Relaxed structures: Fm-3m Pd(100) on I41/amd YSi2(001)

2 cells of Pd(100) on 1 of YSi2(001), with [010] along [010]; the film is strained by +1.4% and +1.4% in the plane and −2.2% along its normal. The learned potential PET-MAD placed the film on the substrate, for up to three pairs of terminations. DFT then relaxed up to 6 Å on each side of the interface, with the rest of the substrate held and the rest of the film rigid, and the same atoms of each slab alone.

The strained slab of Fm-3m Pd(100) alone (Pd12), relaxed in r2SCAN+rVV10:
12
Lattice="3.9527 0 0 0 3.9527 0 0 0 23.04" pbc="T T F"
Pd 1.976 0.002 6.825
Pd 3.951 1.978 6.824
Pd 3.95 0 8.712
Pd 1.974 1.976 8.712
Pd 3.948 1.975 10.587
Pd 1.972 3.951 10.587
Pd 1.971 1.974 12.464
Pd 3.947 3.95 12.464
Pd 3.947 1.974 14.349
Pd 1.971 3.95 14.349
Pd 1.971 1.973 16.223
Pd 3.947 3.95 16.223
